Relaxed structures from a DFT study of an ordered monolayer of the thiol C12H10S (R-SH → RS* + H*, R = biphenyl-4-yl, H* on a surface anion) on bare anatase TiO2(101)

They can include metastable forms, forms that only their symmetry keeps from distorting, and reference structures, such as a clean host or a free molecule. Many lattices were held, and may come from another functional. Learned potentials proposed many of the starting structures, and made any amorphous part.

A slab (24 C, 20 H, 32 O, 2 S and 16 Ti atoms), relaxed in rev-vdW-DF2 with the first 12 atoms held:
94
Lattice="1.8875 5.1237 0 -7.5501 0 0 0 0 42" pbc="T T F"
O -3.777 1.525 1
O -0.002 1.525 1
O -5.664 3.627 1.66
O -1.889 3.627 1.66
Ti -3.776 3.12 1.878
Ti -0.001 3.12 1.878
Ti -3.777 0.345 2.408
Ti -0.002 0.345 2.408
O -3.777 5.083 2.402
O -0.002 5.083 2.402
O -3.776 2.171 3.378
O -0.001 2.171 3.378
O -5.665 5.038 4.483
O -1.89 5.038 4.483
Ti -3.781 1.651 5.316
Ti -0.006 1.651 5.316
O -5.669 2.072 5.397
O -1.894 2.071 5.397
O -3.781 3.57 5.982
O -0.005 3.57 5.981
Ti -5.668 3.928 6.086
Ti -1.893 3.928 6.086
O -3.789 0.641 6.89
O -0.012 0.641 6.89
O -5.666 3.566 8.048
O -1.891 3.566 8.048
Ti -3.788 0.244 8.798
Ti -0.013 0.244 8.798
O -5.677 0.635 8.939
O -1.902 0.636 8.938
O -3.786 2.12 9.539
O -0.011 2.119 9.54
Ti -5.674 2.476 9.688
Ti -1.899 2.476 9.688
O -5.701 4.339 10.422
O -1.925 4.339 10.422
O -5.649 2.155 11.613
O -1.875 2.155 11.614
Ti -5.697 3.984 12.296
Ti -1.922 3.985 12.296
O -3.815 4.338 12.505
O -0.04 4.337 12.505
O -3.808 0.706 13.07
O -0.033 0.707 13.068
Ti -5.701 1.06 13.283
Ti -1.926 1.06 13.283
O -5.771 2.879 14.008
O -1.996 2.88 14.007
H -6.256 3.344 14.749
H -2.481 3.344 14.748
S -3.802 5.009 15.432
S -0.022 5.013 15.434
H -5.325 2.598 16.759
H -1.542 2.604 16.761
C -5.34 0.451 17.053
C -1.56 0.457 17.055
C -5.271 1.781 17.485
C -1.488 1.787 17.486
H -3.334 3.528 17.707
H 0.444 3.534 17.709
C -3.308 4.569 18.022
C 0.472 4.575 18.024
C -5.13 2.068 18.842
C -1.35 2.075 18.844
H -5.1 3.117 19.127
H -1.319 3.123 19.129
C -3.161 4.868 19.365
C 0.617 4.875 19.368
C -5.035 1.071 19.83
C -1.255 1.078 19.832
H -3.075 4.035 20.064
H 0.702 4.042 20.067
H -4.954 3.543 21.06
H -1.177 3.55 21.064
C -4.943 1.384 21.276
C -1.165 1.391 21.278
C -4.923 2.704 21.757
C -1.145 2.711 21.76
H -3.029 4.446 21.942
H 0.752 4.452 21.943
C -4.898 0.365 22.245
C -1.117 0.371 22.247
C -4.863 2.982 23.121
C -1.088 2.988 23.124
H -4.852 4.02 23.446
H -1.075 4.025 23.45
C -4.84 0.641 23.608
C -1.063 0.647 23.61
C -4.823 1.957 24.061
C -1.045 1.962 24.064
H -2.93 4.938 24.323
H 0.851 4.943 24.325
H -4.779 2.184 25.13
H -1.003 2.188 25.133

A slab (24 C, 20 H, 32 O, 2 S and 16 Ti atoms), relaxed in rev-vdW-DF2 with the first 12 atoms held:
94
Lattice="1.8875 5.1237 0 -7.5501 0 0 0 0 42" pbc="T T F"
O -3.777 1.525 1
O -0.002 1.525 1
O -5.664 3.627 1.66
O -1.889 3.627 1.66
Ti -3.776 3.12 1.878
Ti -0.001 3.12 1.878
Ti -3.777 0.345 2.408
Ti -0.002 0.345 2.408
O -3.777 5.083 2.402
O -0.002 5.083 2.402
O -3.776 2.171 3.378
O -0.001 2.171 3.378
O -5.665 5.033 4.484
O -1.888 5.034 4.483
Ti -3.778 1.646 5.313
Ti -0.003 1.651 5.318
O -5.666 2.067 5.397
O -1.891 2.069 5.397
O -3.779 3.567 5.983
O -0.002 3.564 5.987
Ti -5.664 3.927 6.08
Ti -1.892 3.923 6.091
O -3.781 0.641 6.889
O -0.008 0.634 6.891
O -1.895 3.562 8.045
O -5.663 3.558 8.054
Ti -3.781 0.238 8.798
Ti -0.008 0.242 8.806
O -5.672 0.636 8.935
O -1.896 0.629 8.942
O -0.006 2.117 9.526
O -3.784 2.111 9.563
Ti -5.672 2.478 9.675
Ti -1.897 2.473 9.699
O -5.666 4.33 10.432
O -1.914 4.339 10.413
O -5.71 2.142 11.628
O -1.842 2.161 11.603
Ti -5.674 3.979 12.312
Ti -1.883 3.985 12.296
O -3.792 4.333 12.504
O -0.006 4.335 12.509
O -3.791 0.711 13.036
O -0.002 0.692 13.113
Ti -5.68 1.059 13.257
Ti -1.908 1.061 13.293
O -5.642 2.854 14.033
O -1.927 2.913 13.978
H -5.183 3.317 14.793
H -2.378 3.353 14.762
S -3.783 4.859 15.429
S -2.057 0.243 15.499
H -0.14 2.52 15.831
C -1.577 1.251 16.843
C -0.605 2.259 16.784
H -5.315 2.257 16.996
C -5.401 0.106 17.124
H -3.427 3.128 17.611
C -5.285 1.391 17.659
H 0.593 3.649 17.859
C -0.189 2.893 17.951
C -3.415 4.143 18.006
C -2.163 0.962 18.088
H -2.941 0.202 18.151
C -5.133 1.575 19.031
C -1.74 1.608 19.237
C -0.705 2.56 19.217
H -5.068 2.596 19.398
C -3.258 4.342 19.37
H 1.276 4.45 19.521
C -5.062 0.501 19.935
H -3.17 3.462 20.003
H -2.238 1.346 20.172
C -0.204 3.169 20.467
C 0.809 4.146 20.458
H -4.849 2.844 21.338
C -4.891 0.687 21.397
H 0.136 0.393 21.576
C 1.242 4.76 21.63
C -0.7 2.787 21.731
H -1.473 2.024 21.812
H -3.047 3.709 21.907
C -4.794 1.962 21.971
C -2.981 4.723 22.286
C -0.238 3.372 22.907
C 0.707 4.394 22.864
C -4.711 2.143 23.349
H -4.692 3.154 23.749
C -2.871 4.898 23.663
H 1.05 4.883 23.781
H -0.642 3.034 23.865
C -4.686 1.05 24.212
H -2.833 4.021 24.312
H -4.62 1.193 25.294

A slab (24 C, 20 H, 32 O, 2 S and 16 Ti atoms), relaxed in rev-vdW-DF2 with the first 12 atoms held:
94
Lattice="1.8875 5.1237 0 -7.5501 0 0 0 0 42" pbc="T T F"
O -3.777 1.525 1
O -0.002 1.525 1
O -5.664 3.627 1.66
O -1.889 3.627 1.66
Ti -3.776 3.12 1.878
Ti -0.001 3.12 1.878
Ti -3.777 0.345 2.408
Ti -0.002 0.345 2.408
O -3.777 5.083 2.402
O -0.002 5.083 2.402
O -3.776 2.171 3.378
O -0.001 2.171 3.378
O -5.665 5.034 4.474
O -1.888 5.032 4.481
Ti -3.777 1.639 5.33
Ti -0.007 1.663 5.322
O -5.667 2.069 5.39
O -1.892 2.065 5.399
O -3.779 3.566 5.981
O -0.004 3.564 5.98
Ti -5.661 3.933 6.049
Ti -1.895 3.933 6.086
O -3.788 0.628 6.893
O -0.006 0.629 6.883
O -5.669 3.547 8.031
O -1.893 3.543 8.041
Ti -3.784 0.193 8.845
Ti -0.023 0.244 8.804
O -5.676 0.615 8.931
O -1.902 0.609 8.93
O -3.787 2.099 9.529
O -0.011 2.097 9.53
Ti -5.664 2.475 9.604
Ti -1.906 2.472 9.688
O -5.692 4.31 10.413
O -1.912 4.291 10.431
O -5.655 2.117 11.577
O -1.9 2.074 11.59
Ti -5.744 4.002 12.305
Ti -1.911 3.864 12.413
O -3.805 4.323 12.471
O -0.036 4.284 12.489
O -3.809 0.668 13.141
O -0.023 0.657 13.127
Ti -5.664 1.058 13.098
Ti -1.931 1.127 13.329
O -5.744 2.819 13.976
O -1.955 2.82 13.971
H -6.224 3.185 14.763
S -3.667 4.975 15.515
S 0.021 4.966 15.472
H -2.286 4.979 15.557
H -1.933 2.637 16.597
H -4.517 2.283 16.963
C -2.053 0.532 17.076
C -5.859 0.599 17.1
C -2.059 1.897 17.392
H -5.391 4.177 17.534
C -5.202 1.721 17.601
H -0.261 3.667 17.901
C -4.848 5.031 17.932
C -0.325 4.733 18.122
C -2.253 2.303 18.712
C -5.374 2.082 18.939
H -2.303 3.375 18.905
C -6.905 0.284 19.255
H -4.8 2.924 19.314
C -2.389 0.027 19.432
C -6.224 1.376 19.807
C -2.42 1.392 19.772
H -5.712 4.834 19.86
H -0.572 4.378 20.2
H -2.608 3.973 20.778
C -6.394 1.736 21.237
C -2.603 1.832 21.175
H -5.045 3.421 21.21
C -2.641 3.191 21.542
H -0.249 0.157 21.701
C -5.72 2.821 21.814
H -0.802 4.952 22.002
C 0.33 0.988 22.092
C -2.736 0.895 22.216
C -2.771 3.58 22.874
H -2.84 4.642 23.111
C -5.841 3.123 23.167
C 0.216 1.282 23.448
C -2.885 1.282 23.544
H -5.275 3.954 23.577
C -2.881 2.63 23.888
C -6.644 2.354 24.002
H -0.441 0.679 24.074
H -2.98 0.513 24.317
H -2.994 2.943 24.93
H 0.82 2.587 25.067

A slab (24 C, 20 H, 48 O, 2 S and 24 Ti atoms), relaxed in rev-vdW-DF2 with the first 18 atoms held:
118
Lattice="-5.6626 -5.1237 0 5.6626 -5.1237 0 0 0 42" pbc="T T F"
O -0.002 -8.722 1
O -1.889 -3.598 1
O 1.886 -3.598 1
O -1.889 -6.62 1.66
O 1.886 -6.62 1.66
O -0.002 -1.496 1.66
Ti -0.001 -7.128 1.878
Ti -1.889 -2.004 1.878
Ti 1.886 -2.004 1.878
Ti -0.002 -9.903 2.408
O -3.777 -5.164 2.402
O -0.002 -5.164 2.402
O 3.773 -5.164 2.402
Ti -1.89 -4.779 2.408
Ti 1.885 -4.779 2.408
O -0.001 -8.077 3.378
O -1.889 -2.953 3.378
O 1.886 -2.953 3.378
O -1.889 -5.207 4.473
O 1.886 -5.213 4.482
O -0.004 -0.089 4.489
Ti -0.004 -8.611 5.33
Ti 1.884 -3.476 5.316
Ti -1.887 -3.446 5.323
O -1.892 -8.176 5.395
O 1.885 -8.176 5.395
O 0 -3.052 5.403
O -3.776 -6.679 5.985
O -0.005 -6.676 5.977
O 3.773 -6.681 5.985
Ti -1.889 -6.304 6.033
Ti 1.875 -6.322 6.082
Ti 0.005 -1.186 6.104
O 0.004 -9.609 6.901
O -1.896 -4.485 6.885
O 1.883 -4.494 6.887
O -1.878 -6.681 8.023
O 1.88 -6.703 8.051
O -0.011 -1.568 8.052
Ti 1.877 -4.903 8.798
Ti -1.885 -4.844 8.807
Ti 0 -10.056 8.857
O -3.781 -4.49 8.945
O -0.004 -4.507 8.94
O 3.774 -4.495 8.924
O 1.885 -3.01 9.498
O -0.007 -8.139 9.575
Ti -1.893 -7.749 9.552
O -1.889 -3.016 9.55
Ti 1.87 -7.779 9.706
Ti 0.013 -2.648 9.728
O -1.914 -5.925 10.419
O 1.885 -5.92 10.417
O 0.013 -0.825 10.445
O -1.958 -8.121 11.542
O 0.033 -3.052 11.611
O 1.911 -8.109 11.653
Ti 1.87 -6.294 12.307
Ti -1.87 -6.189 12.313
O -0.005 -5.898 12.42
O 3.772 -5.91 12.422
Ti 0.013 -1.273 12.447
O -3.781 -5.917 12.534
Ti 3.757 -4.039 12.986
O -0.045 -9.602 13.187
O 1.925 -4.463 13.238
O -1.894 -4.487 13.27
Ti -3.848 -4.083 13.386
Ti 0.003 -4.036 13.399
O -1.796 -7.456 13.952
O 1.846 -7.313 14.005
O -0.041 -2.304 13.987
H -1.384 -7.175 14.798
H 1.373 -6.872 14.771
H 1.673 -2.713 15.469
S 0.079 -5.218 15.564
S -4.216 -4.704 15.641
H -1.884 -2.787 15.62
C 1.953 -3.299 16.345
C 1.341 -4.539 16.603
C -2.195 -3.021 16.638
C -3.305 -3.852 16.877
H -2.319 -6.932 16.988
C 2.897 -2.778 17.227
H -0.621 -1.845 17.484
C -1.474 -2.494 17.704
C 1.703 -5.23 17.771
H 1.24 -6.194 18
C -3.707 -4.08 18.208
H -4.583 -4.704 18.409
C 3.249 -3.444 18.418
H -1.624 -5.944 18.6
C 2.621 -4.681 18.661
C -1.826 -2.773 19.039
H 0.851 -2.259 19.07
C -2.975 -3.555 19.264
C -1.499 -7.958 19.412
C -1.208 -6.579 19.385
H 2.825 -5.227 19.585
C 0.368 -2.061 20.03
C -1.015 -2.283 20.172
H -0.228 -4.909 20.329
H -3.283 -3.799 20.283
C -0.426 -5.982 20.373
C -0.94 -8.718 20.46
H 4.555 -4.672 20.507
H -3.445 -6.612 20.978
C 1.143 -1.637 21.11
C 0.093 -6.748 21.419
C -1.596 -2.053 21.435
C -0.163 -8.121 21.45
H 2.99 -7.309 21.565
H 0.69 -6.273 22.202
H 0.246 -8.742 22.252
C 0.551 -1.424 22.358
C -0.822 -1.628 22.514
H 1.161 -1.101 23.206
H -1.297 -1.448 23.482

A slab (24 C, 20 H, 48 O, 2 S and 24 Ti atoms), relaxed in rev-vdW-DF2 with the first 18 atoms held:
118
Lattice="-9.4376 5.1237 0 -1.8875 -5.1237 0 0 0 42" pbc="T T F"
O -1.889 -3.598 1
O -7.552 1.525 1
O -3.777 1.525 1
O -7.552 -1.496 1.66
O -3.777 -1.496 1.66
O -9.44 3.627 1.66
Ti -5.664 -2.004 1.878
Ti -1.889 -2.004 1.878
Ti -7.551 3.12 1.878
Ti -1.89 -4.779 2.408
O -9.439 -0.04 2.402
O -5.664 -0.04 2.402
O -1.889 -0.04 2.402
Ti -7.552 0.345 2.408
Ti -3.777 0.345 2.408
O -5.664 -2.953 3.378
O -1.889 -2.953 3.378
O -7.552 2.171 3.378
O -7.553 -0.092 4.478
O -3.778 -0.093 4.489
O -9.441 5.036 4.472
Ti -1.89 -3.46 5.336
Ti -7.554 1.648 5.317
Ti -3.777 1.641 5.319
O -3.781 -3.056 5.402
O -9.438 2.071 5.391
O -5.663 2.065 5.393
O -5.664 -1.559 5.982
O -1.893 -1.559 5.984
O -7.553 3.566 5.981
Ti -9.436 3.949 6.041
Ti -7.551 -1.2 6.074
Ti -3.785 -1.199 6.096
O -1.895 -4.493 6.885
O -7.542 0.628 6.883
O -3.775 0.63 6.9
O -7.541 -1.582 8.038
O -9.455 3.554 8.015
O -3.788 -1.578 8.069
Ti -7.555 0.218 8.8
Ti -3.773 0.217 8.815
Ti -1.893 -4.894 8.854
O -9.442 0.614 8.909
O -1.893 0.632 8.943
O -5.658 0.609 8.951
O -1.893 -3.028 9.547
O -7.555 2.108 9.484
O -5.664 -3.023 9.587
Ti -9.435 2.505 9.57
Ti -3.782 -2.661 9.726
Ti -5.67 2.458 9.673
O -7.555 -0.811 10.409
O -3.724 -0.806 10.444
O -9.451 4.287 10.417
O -9.423 2.073 11.518
O -5.754 2.115 11.605
O -3.768 -2.987 11.677
Ti -7.572 -1.186 12.299
Ti -3.771 -1.159 12.331
O -5.66 -0.762 12.385
Ti -9.414 3.909 12.443
O -9.428 -0.866 12.469
O -1.879 -0.782 12.545
Ti -9.427 1.151 13.059
O -1.838 -4.494 13.172
O -7.585 0.632 13.18
O -3.789 0.645 13.228
Ti -5.666 1.006 13.263
Ti -3.749 -4.112 13.362
O -9.437 2.764 13.913
O -3.811 -2.228 14.023
O -5.505 2.857 13.977
H -6.778 -1.826 14.64
H -3.681 -1.907 14.945
S -5.801 -0.039 15.457
H -8.642 -0.945 15.558
S -1.671 0.373 15.664
C -8.444 -0.21 16.344
C -7.205 0.452 16.414
H -4.19 1.458 16.592
C -3.948 -3.403 16.746
C -5.278 -3.1 17.074
H -1.878 -2.869 17.106
H -8.45 4.549 17.248
C -9.405 -0.015 17.337
C -2.922 -2.663 17.36
C -7.022 1.399 17.431
H -6.086 1.951 17.489
C -5.569 -2.117 18.011
H -6.614 -1.884 18.227
C -3.229 -1.69 18.312
C -9.171 0.831 18.441
C -7.979 1.581 18.42
C -4.558 -1.404 18.677
H -2.404 -1.161 18.792
H -9.528 4.432 18.907
H -7.745 2.28 19.224
H -3.015 0.649 19.635
C -10.082 0.873 19.611
C -4.889 -0.434 19.746
C -11.189 0.007 19.716
H -6.876 -1.226 20.131
C -3.965 0.542 20.159
C -6.13 -0.48 20.412
C -9.841 1.737 20.697
H -9 2.431 20.674
C -0.677 0.005 20.848
H -1.516 -0.691 20.906
C -4.248 1.405 21.217
H -5.393 -2.975 21.516
C -6.423 0.393 21.458
C -10.66 1.742 21.825
C -2.311 -4.25 21.91
C -5.48 1.337 21.872
H -7.395 0.33 21.954
H -1.001 -2.692 22.643
H -5.705 2.019 22.696
H -2.955 -4.253 22.792

A slab (24 C, 20 H, 48 O, 2 S and 24 Ti atoms), relaxed in rev-vdW-DF2 with the first 18 atoms held:
118
Lattice="-5.6626 -5.1237 0 5.6626 -5.1237 0 0 0 42" pbc="T T F"
O -0.002 -8.722 1
O -1.889 -3.598 1
O 1.886 -3.598 1
O -1.889 -6.62 1.66
O 1.886 -6.62 1.66
O -0.002 -1.496 1.66
Ti -0.001 -7.128 1.878
Ti -1.889 -2.004 1.878
Ti 1.886 -2.004 1.878
Ti -0.002 -9.903 2.408
O -3.777 -5.164 2.402
O -0.002 -5.164 2.402
O 3.773 -5.164 2.402
Ti -1.89 -4.779 2.408
Ti 1.885 -4.779 2.408
O -0.001 -8.077 3.378
O -1.889 -2.953 3.378
O 1.886 -2.953 3.378
O -1.891 -5.213 4.477
O 1.886 -5.209 4.471
O -0.002 -0.091 4.484
Ti -0.004 -8.612 5.329
Ti -1.889 -3.471 5.335
Ti 1.885 -3.448 5.325
O -1.889 -8.179 5.396
O 1.884 -8.178 5.393
O -0.003 -3.055 5.399
O -3.777 -6.682 5.978
O -0.002 -6.678 5.976
O 3.771 -6.681 5.979
Ti 1.88 -6.305 6.027
Ti -1.882 -6.303 6.056
Ti -0.007 -1.19 6.093
O -0.003 -9.621 6.895
O -1.887 -4.501 6.891
O 1.88 -4.492 6.884
O -1.895 -6.713 8.031
O 1.885 -6.696 8.015
O -0.001 -1.59 8.045
Ti -0.01 -10.077 8.847
Ti 1.882 -4.867 8.808
Ti -1.884 -4.926 8.854
O -3.778 -4.522 8.928
O -0.004 -4.523 8.941
O 3.77 -4.525 8.928
O 0 -8.154 9.517
Ti 1.878 -7.77 9.539
O -1.895 -3.032 9.513
O 1.884 -3.035 9.541
Ti -1.875 -7.766 9.62
Ti -0.015 -2.666 9.718
O -1.879 -5.981 10.429
O 1.871 -5.955 10.42
O -0.009 -0.84 10.437
O 1.901 -8.166 11.528
O -1.865 -8.218 11.568
O -0.043 -3.071 11.608
Ti 1.858 -6.233 12.314
Ti -1.881 -6.387 12.445
O -3.785 -5.954 12.417
Ti -0.027 -1.3 12.429
O -0.01 -5.977 12.511
O 3.765 -5.985 12.484
Ti -3.786 -4.084 12.968
O 0.025 -9.627 13.239
O -1.937 -4.516 13.209
O 1.887 -4.512 13.22
Ti 3.804 -4.035 13.168
Ti -0.037 -4.049 13.409
O -1.924 -7.493 13.942
O 1.862 -7.5 13.969
O 0.053 -2.305 13.987
H 1.307 -7.249 14.741
H -1.117 -1.262 15.211
S 3.861 -5.283 15.646
S -0.374 -4.898 15.636
H 1.951 -2.993 15.66
H -0.695 -7.701 15.809
C -0.156 -8.343 16.51
C -0.463 -9.706 16.6
C 1.644 -3.246 16.677
C 0.522 -4.066 16.898
H 0.98 -6.71 17.299
C 0.803 -7.786 17.358
H -2.461 -7.189 17.55
C 0.217 -0.255 17.527
H -0.018 -1.318 17.616
C 2.354 -2.725 17.755
H 2.798 -6.157 18.151
C 0.105 -4.289 18.227
C 1.475 -8.562 18.321
H -0.782 -4.9 18.418
C -4.485 -4.811 18.359
C 2.95 -6.672 19.103
H -3.971 -5.459 19.07
C 1.974 -2.983 19.086
H -1.018 -7.579 19.172
C 2.378 -7.94 19.319
C 0.819 -3.76 19.295
H 4.143 -5.063 19.901
C -1.531 -7.322 20.101
C 3.718 -6.052 20.089
C -2.915 -7.558 20.22
H 0.483 -3.983 20.311
C -3.03 -3.452 20.551
H -3.468 -4.429 20.767
H 0.282 -6.642 21.048
C -0.795 -6.799 21.164
C -1.719 -1.564 21.311
C 2.128 -2.124 21.445
C -2.257 -2.835 21.532
H 1.051 -2.27 21.554
H -1.132 -1.066 22.088
C -1.426 -6.497 22.374
C -2.798 -6.725 22.508
H -2.089 -3.349 22.482
H -0.849 -6.091 23.208
H -3.303 -6.485 23.447

A slab (12 C, 10 H, 32 O, 1 S and 16 Ti atoms), relaxed in rev-vdW-DF2 with the first 12 atoms held:
71
Lattice="1.8875 5.1237 0 -7.5501 0 0 0 0 42" pbc="T T F"
O -3.777 1.525 1
O -0.002 1.525 1
O -5.664 3.627 1.66
O -1.889 3.627 1.66
Ti -3.776 3.12 1.878
Ti -0.001 3.12 1.878
Ti -3.777 0.345 2.408
Ti -0.002 0.345 2.408
O -3.777 5.083 2.402
O -0.002 5.083 2.402
O -3.776 2.171 3.378
O -0.001 2.171 3.378
O -5.667 5.032 4.483
O -1.886 5.035 4.474
Ti -0.003 1.647 5.318
Ti -3.777 1.661 5.336
O -5.668 2.07 5.394
O -1.888 2.067 5.397
O -3.778 3.565 5.975
O -0.004 3.568 5.987
Ti -1.887 3.949 6.043
Ti -5.668 3.927 6.081
O -3.791 0.628 6.89
O 0.01 0.628 6.89
O -1.909 3.545 8.019
O -5.66 3.54 8.052
Ti -0.009 0.21 8.806
Ti -3.781 0.224 8.861
O -1.893 0.614 8.905
O -5.672 0.609 8.961
O -0.007 2.104 9.518
O -3.786 2.09 9.556
Ti -1.889 2.502 9.574
Ti -5.681 2.457 9.697
O -5.681 4.314 10.428
O -1.873 4.271 10.417
O -1.88 2.043 11.535
O -5.708 2.122 11.644
Ti -5.668 3.939 12.317
O -3.777 4.369 12.402
Ti -1.884 3.905 12.452
O -0.003 4.287 12.466
Ti -1.893 1.129 13.076
O -3.765 0.611 13.261
O -0.028 0.623 13.294
Ti -5.668 0.994 13.339
O -1.93 2.765 13.912
O -5.528 2.871 13.995
H -5.121 3.3 14.791
S -5.859 0.115 15.565
H -3.173 1.456 15.632
C -3.156 0.537 16.223
C -2.429 4.879 16.348
H -1.089 0.793 16.776
C -1.986 0.179 16.898
C -2.402 3.764 17.197
H -3.309 3.175 17.344
H -6.383 1.749 17.742
C -0.057 4.169 17.728
C -1.235 3.418 17.869
C -5.913 2.461 18.426
H -1.246 2.559 18.544
C 1.152 3.778 18.491
H -4.452 1.033 19.116
C -4.823 2.059 19.2
C -5.752 4.686 19.346
H -0.46 0.587 19.422
C -4.208 2.965 20.067
C -4.674 4.28 20.133
H -3.361 2.651 20.682
H -4.199 4.998 20.806

A slab (12 C, 10 H, 32 O, 1 S and 16 Ti atoms), relaxed in rev-vdW-DF2 with the first 12 atoms held:
71
Lattice="1.8875 5.1237 0 -7.5501 0 0 0 0 42" pbc="T T F"
O -3.777 1.525 1
O -0.002 1.525 1
O -5.664 3.627 1.66
O -1.889 3.627 1.66
Ti -3.776 3.12 1.878
Ti -0.001 3.12 1.878
Ti -3.777 0.345 2.408
Ti -0.002 0.345 2.408
O -3.777 5.083 2.402
O -0.002 5.083 2.402
O -3.776 2.171 3.378
O -0.001 2.171 3.378
O -5.667 5.033 4.482
O -1.889 5.035 4.477
Ti -0.005 1.649 5.317
Ti -3.777 1.66 5.338
O -5.668 2.072 5.393
O -1.889 2.068 5.398
O -3.778 3.564 5.981
O -0.005 3.569 5.984
Ti -1.889 3.95 6.048
Ti -5.669 3.927 6.078
O -3.788 0.627 6.891
O 0.01 0.631 6.887
O -5.672 3.544 8.045
O -1.905 3.546 8.031
Ti -0.011 0.218 8.802
Ti -3.776 0.222 8.864
O -1.892 0.62 8.91
O -5.67 0.612 8.954
O -3.784 2.097 9.545
O -0.011 2.102 9.534
Ti -1.891 2.507 9.596
Ti -5.678 2.457 9.683
O -5.669 4.315 10.416
O -1.854 4.28 10.428
O -5.697 2.13 11.62
O -1.931 2.056 11.566
Ti -5.668 3.969 12.301
O -3.75 4.381 12.403
Ti -1.869 3.9 12.467
O 0.01 4.277 12.496
O -0.013 0.679 13.138
Ti -1.879 1.145 13.125
O -3.749 0.594 13.332
Ti -5.636 1.015 13.276
O -1.908 2.783 13.946
O -5.47 2.887 13.97
H -4.893 3.301 14.673
H 0.745 4.278 15.366
S -5.889 0.134 15.519
C -1.096 0.058 15.982
C 0.127 0.735 16.174
H -1.29 5.038 16.523
C -2.245 0.467 16.668
C 0.149 1.859 17.011
H -6.459 2.386 17.179
C -2.215 1.564 17.545
C -1.006 2.266 17.676
H -3.426 3.996 17.71
C -3.395 1.939 18.362
H -0.951 3.119 18.358
C -3.89 3.252 18.359
C -4.987 3.608 19.146
H -5.373 4.631 19.1
C -4.017 0.994 19.194
H -1.745 5.096 19.229
C -5.094 1.355 20.005
C -5.587 2.662 19.98
H -6.439 2.94 20.606
H -5.548 0.609 20.66

A slab (12 C, 10 H, 32 O, 1 S and 16 Ti atoms), relaxed in rev-vdW-DF2 with the first 12 atoms held:
71
Lattice="1.8875 5.1237 0 -7.5501 0 0 0 0 42" pbc="T T F"
O -3.777 1.525 1
O -0.002 1.525 1
O -5.664 3.627 1.66
O -1.889 3.627 1.66
Ti -3.776 3.12 1.878
Ti -0.001 3.12 1.878
Ti -3.777 0.345 2.408
Ti -0.002 0.345 2.408
O -3.777 5.083 2.402
O -0.002 5.083 2.402
O -3.776 2.171 3.378
O -0.001 2.171 3.378
O -5.664 5.032 4.484
O -1.888 5.035 4.471
Ti 0 1.631 5.328
Ti -3.785 1.671 5.323
O -5.668 2.065 5.399
O -1.891 2.066 5.392
O -3.778 3.562 5.974
O -0.004 3.568 5.984
Ti -1.882 3.937 6.028
Ti -5.673 3.931 6.1
O -3.79 0.626 6.885
O -0.005 0.626 6.896
O -5.657 3.536 8.046
O -1.9 3.542 8.018
Ti -3.802 0.253 8.807
Ti -0.006 0.173 8.85
O -1.9 0.615 8.912
O -5.675 0.595 8.957
O -3.783 2.088 9.545
O -0.01 2.095 9.529
Ti -1.878 2.479 9.553
Ti -5.686 2.464 9.731
O -5.718 4.288 10.437
O -1.89 4.284 10.413
O -5.678 2.07 11.613
O -1.866 2.08 11.571
Ti -1.989 4.009 12.312
O -3.813 4.318 12.404
Ti -5.695 3.855 12.452
O -0.037 4.342 12.466
Ti -1.886 1.076 13.052
O -3.79 0.608 13.26
O -0.05 0.655 13.295
Ti -5.715 1.092 13.409
O -5.719 2.833 13.975
O -2.04 2.796 13.983
H -2.592 3.236 14.696
S -3.585 5.087 15.546
H -0.409 1.568 15.78
C -0.537 0.611 16.292
C -5.143 4.806 16.318
H -2.518 1.101 16.926
C -1.728 0.348 16.971
C -5.321 3.622 17.048
H -4.514 2.885 17.077
C 1.052 3.384 17.745
C -0.018 4.303 17.741
H -3.985 0.916 18.23
H -6.568 2.458 18.317
C -1.233 4.075 18.564
C -2.211 5.077 18.728
H -0.726 2.042 19.15
C -1.438 2.863 19.254
C -3.327 4.879 19.539
H -5.953 0.555 19.643
C -2.549 2.667 20.072
C -3.504 3.675 20.22
H -2.673 1.713 20.589
H -4.379 3.52 20.855
